Relaxed crystal structures

YbPdH3 (Pm-3m), relaxed in r2SCAN:
{"group": "Pm-3m", "cell": {"a": 3.692}, "sites": [["Yb", "1a", 0, 0, 0], ["Pd", "1b", 0.5, 0.5, 0.5], ["H", "3c", 0, 0.5, 0.5]]}

AcPdH3 (Pm-3m), relaxed in r2SCAN:
{"group": "Pm-3m", "cell": {"a": 3.946}, "sites": [["Ac", "1a", 0, 0, 0], ["Pd", "1b", 0.5, 0.5, 0.5], ["H", "3c", 0, 0.5, 0.5]]}

RbInH3 (Pm-3m), relaxed in r2SCAN:
{"group": "Pm-3m", "cell": {"a": 4.293}, "sites": [["Rb", "1a", 0, 0, 0], ["In", "1b", 0.5, 0.5, 0.5], ["H", "3c", 0, 0.5, 0.5]]}

BaCaH3 (Pm-3m), relaxed in r2SCAN:
{"group": "Pm-3m", "cell": {"a": 4.448}, "sites": [["Ba", "1a", 0, 0, 0], ["Ca", "1b", 0.5, 0.5, 0.5], ["H", "3c", 0, 0.5, 0.5]]}

RaCaH3 (Pm-3m), relaxed in r2SCAN:
{"group": "Pm-3m", "cell": {"a": 4.519}, "sites": [["Ra", "1a", 0, 0, 0], ["Ca", "1b", 0.5, 0.5, 0.5], ["H", "3c", 0, 0.5, 0.5]]}

RbNaH3 (Pm-3m), relaxed in BEEF-vdW:
{"group": "Pm-3m", "cell": {"a": 4.586}, "sites": [["Rb", "1a", 0, 0, 0], ["Na", "1b", 0.5, 0.5, 0.5], ["H", "3c", 0, 0.5, 0.5]]}

BaPdH3 (Pm-3m), relaxed in BEEF-vdW:
{"group": "Pm-3m", "cell": {"a": 4.024}, "sites": [["Ba", "1a", 0, 0, 0], ["Pd", "1b", 0.5, 0.5, 0.5], ["H", "3c", 0, 0.5, 0.5]]}

LiAcH3 (Pm-3m), relaxed in r2SCAN:
{"group": "Pm-3m", "cell": {"a": 3.927}, "sites": [["Ac", "1a", 0, 0, 0], ["Li", "1b", 0.5, 0.5, 0.5], ["H", "3c", 0, 0.5, 0.5]]}

BaSrH3 (Pm-3m), relaxed in BEEF-vdW:
{"group": "Pm-3m", "cell": {"a": 4.736}, "sites": [["Ba", "1a", 0, 0, 0], ["Sr", "1b", 0.5, 0.5, 0.5], ["H", "3c", 0, 0.5, 0.5]]}

LiAcH3 (Pm-3m), relaxed in BEEF-vdW:
{"group": "Pm-3m", "cell": {"a": 3.943}, "sites": [["Ac", "1a", 0, 0, 0], ["Li", "1b", 0.5, 0.5, 0.5], ["H", "3c", 0, 0.5, 0.5]]}

LaAgH3 (Pm-3m), relaxed in BEEF-vdW:
{"group": "Pm-3m", "cell": {"a": 3.979}, "sites": [["La", "1a", 0, 0, 0], ["Ag", "1b", 0.5, 0.5, 0.5], ["H", "3c", 0, 0.5, 0.5]]}
